Relaxed structures: Ba2LaTi2O7

One point defect at a time was put into Ba2LaTi2O7: O vacancy (site 3 of 3); Ti vacancy; Ba vacancy. The perfect cell has 24 atoms. Its lattice was held, and the atoms relaxed.

Ba2LaTi2O7 (I4/mmm), relaxed in PBEsol:
{"group": "I4/mmm", "cell": {"a": 3.951, "c": 20.923}, "sites": [["Ba", "4e", 0, 0, 0.1831], ["La", "2a", 0, 0, 0], ["O", "2b", 0, 0, 0.5], ["O", "4e", 0, 0, 0.3123], ["O", "8g", 0, 0.5, 0.0875], ["Ti", "4e", 0, 0, 0.4065]]}

A neutral O vacancy (site 3 of 3) in Ba2LaTi2O7 (I4/mmm), 24-atom cell, relaxed in PBEsol:
23
Lattice="3.9513 3.9513 0 3.9513 -3.9513 0 -1.9757 -1.9757 -10.4617" pbc="T T T"
O 0.343 0.012 -10.429
O 3.608 -0.012 -10.429
O 1.976 -3.951 -8.84
O 0 -1.976 -8.618
O 3.951 -1.976 -8.591
Ti 3.935 -3.953 -8.489
Ti 3.967 0.001 -8.489
Ba 1.982 -1.984 -6.631
Ba 5.92 -1.968 -6.631
O 0.051 -0.014 -6.567
O 3.901 0.014 -6.567
O 2.077 -1.952 -3.898
O 5.826 -1.999 -3.898
Ba 3.949 -3.948 -3.824
Ba 3.954 -0.003 -3.824
O 3.951 1.976 -2.037
Ti 1.964 -1.975 -1.949
Ti 1.987 1.975 -1.949
O 1.976 0 -1.786
O 5.927 0 -1.819
O 3.951 -1.976 -1.644
La 3.949 0.065 -0.001
La 3.953 3.886 -0.001

A neutral Ti vacancy in Ba2LaTi2O7 (I4/mmm), 24-atom cell, relaxed in PBEsol:
23
Lattice="3.9513 3.9513 0 3.9513 -3.9513 0 -1.9757 -1.9757 -10.4617" pbc="T T T"
O -0.011 -3.652 -10.373
O -0.011 -0.373 -10.316
O 3.943 -1.98 -8.751
O 1.956 -3.954 -8.57
O 1.97 -0.035 -8.57
Ti 3.942 -3.918 -8.526
Ti 3.94 0.017 -8.473
O -0.019 -2.001 -8.363
O 3.938 -3.885 -6.55
Ba 1.961 -1.976 -6.587
Ba 5.917 -1.976 -6.642
O 3.933 -0.097 -6.557
O 1.967 1.934 -4.306
O 1.948 -2.057 -3.892
Ba 3.932 -3.957 -3.742
Ba 3.947 -0.023 -3.729
Ti 1.955 -1.962 -1.97
O 1.956 -0.05 -1.937
O 3.846 -1.933 -1.722
O 4.017 2.023 -1.715
O 5.906 0.135 -1.582
La 4.017 -3.877 -0.181
La 3.853 0.071 -0.172

A neutral Ba vacancy in Ba2LaTi2O7 (I4/mmm), 24-atom cell, relaxed in PBEsol:
23
Lattice="3.9513 3.9513 0 3.9513 -3.9513 0 -1.9757 -1.9757 -10.4617" pbc="T T T"
La 1.952 -1.898 -10.412
La 1.935 1.925 -10.312
O 1.974 -3.917 -8.843
O 0.027 -1.986 -8.737
O 3.907 -1.984 -8.665
O 1.981 -0.069 -8.506
Ti 3.938 -3.947 -8.387
Ti 3.936 0.013 -8.378
O 3.854 -3.988 -6.61
Ba 1.986 -1.96 -6.605
O 4.054 0.038 -6.605
Ba 3.914 -3.96 -3.928
O 2.095 -1.943 -3.9
Ba 3.936 0.018 -3.939
O 5.792 -2.016 -3.786
O 3.969 1.972 -2.059
Ti 5.87 -1.968 -1.954
Ti 1.923 -1.963 -1.936
O 5.919 0.002 -1.882
O 1.995 -0.013 -1.799
O 3.951 -1.998 -1.645
O 5.67 1.929 -0.032
O 2.282 2.018 -0.017
